Relaxed surfaces of AlScZr2 (P4/mmm)

Miller indices refer to the conventional cell with roughly a = 4.4 Å, c = 4.4 Å. A slab's termination, or an adsorbate's site, needn't be the most stable one. Unless it was free, the lattice is the bulk crystal's, which may come from another functional.

A (001) slab (4 Al, 4 Sc and 8 Zr atoms), relaxed in r2SCAN with the first 8 atoms held:
16
Lattice="4.3773 0 0 0 4.3773 0 0 0 30.3322" pbc="T T F"
Al 0 0 11.881
Sc 2.189 2.189 11.881
Zr 2.189 0 14.071
Zr 0 2.189 14.071
Al 0 0 16.261
Sc 2.189 2.189 16.261
Zr 2.189 0 18.452
Zr 0 2.189 18.452
Sc 2.189 2.189 7.371
Al 0 0 7.663
Zr 2.189 0 9.615
Zr 0 2.189 9.615
Al 0 0 20.719
Sc 2.189 2.189 20.657
Zr 2.189 0 22.776
Zr 0 2.189 22.776

A (100) slab (4 Al, 4 Sc and 8 Zr atoms), relaxed in r2SCAN with the first 8 atoms held:
16
Lattice="4.3773 0 0 0 4.3806 0 0 0 30.3204" pbc="T T F"
Al 0 0 11.877
Zr 2.189 2.19 11.877
Sc 2.189 0 14.066
Zr 0 2.19 14.066
Al 0 0 16.255
Zr 2.189 2.19 16.255
Sc 2.189 0 18.443
Zr 0 2.19 18.443
Zr 2.189 2.19 7.475
Al 0 0 7.637
Sc 2.189 0 9.636
Zr 0 2.19 9.624
Al 0 0 20.706
Zr 2.189 2.19 20.671
Zr 0 2.19 22.694
Sc 2.189 0 22.813

A (111) slab (6 Al, 6 Sc and 12 Zr atoms), relaxed in r2SCAN:
24
Lattice="6.1904 0 0 3.0952 5.3638 0 0 0 27.6393" pbc="T T F"
Sc 3.095 3.54 7.392
Zr 1.61 0.887 7.581
Zr 4.58 0.887 7.581
Al 6.19 3.558 7.581
Al 3.095 1.798 9.984
Sc 6.19 1.792 10.05
Zr 4.634 4.491 9.988
Zr 7.747 4.491 9.988
Al 6.19 0.002 12.554
Zr 1.552 2.674 12.588
Zr 4.638 2.674 12.588
Sc 6.19 5.334 12.55
Zr 1.552 0.914 15.051
Zr 4.638 0.914 15.051
Sc 3.095 3.619 15.089
Al 6.19 3.587 15.085
Sc 6.19 1.796 17.59
Al 3.095 1.79 17.655
Zr 4.652 4.461 17.652
Zr 7.729 4.461 17.652
Al 6.19 0.031 20.058
Zr 1.61 2.701 20.058
Zr 4.58 2.701 20.058
Sc 3.095 0.049 20.248

A (113) slab (8 Al, 8 Sc and 16 Zr atoms), relaxed in r2SCAN with the first 12 atoms held:
32
Lattice="6.1904 0 0 3.0952 10.267 0 0 0 25.565" pbc="T T F"
Zr 1.548 1.404 11.462
Zr 4.643 1.404 11.462
Al 3.095 6.537 11.462
Sc 6.19 6.537 11.462
Sc 3.095 3.738 12.782
Al 6.19 3.738 12.782
Zr 4.643 8.872 12.782
Zr 7.738 8.872 12.782
Al 3.095 0.939 14.103
Sc 6.19 0.939 14.103
Zr 4.643 6.072 14.103
Zr 7.738 6.072 14.103
Zr 4.657 9.753 7.727
Zr 7.724 9.753 7.727
Sc 3.095 1.865 8.65
Al 6.19 1.756 8.88
Zr 4.628 7.053 8.907
Zr 7.753 7.053 8.907
Al 6.19 9.31 10.139
Zr 1.521 4.182 10.205
Zr 4.67 4.182 10.205
Sc 3.095 9.284 10.214
Zr 1.567 3.279 15.441
Zr 4.623 3.279 15.441
Al 3.095 8.429 15.377
Sc 6.19 8.376 15.548
Al 6.19 5.504 16.523
Zr 1.573 0.541 16.716
Zr 4.618 0.541 16.716
Sc 3.095 5.733 16.814
Al 3.095 2.738 17.846
Sc 6.19 2.92 18.056
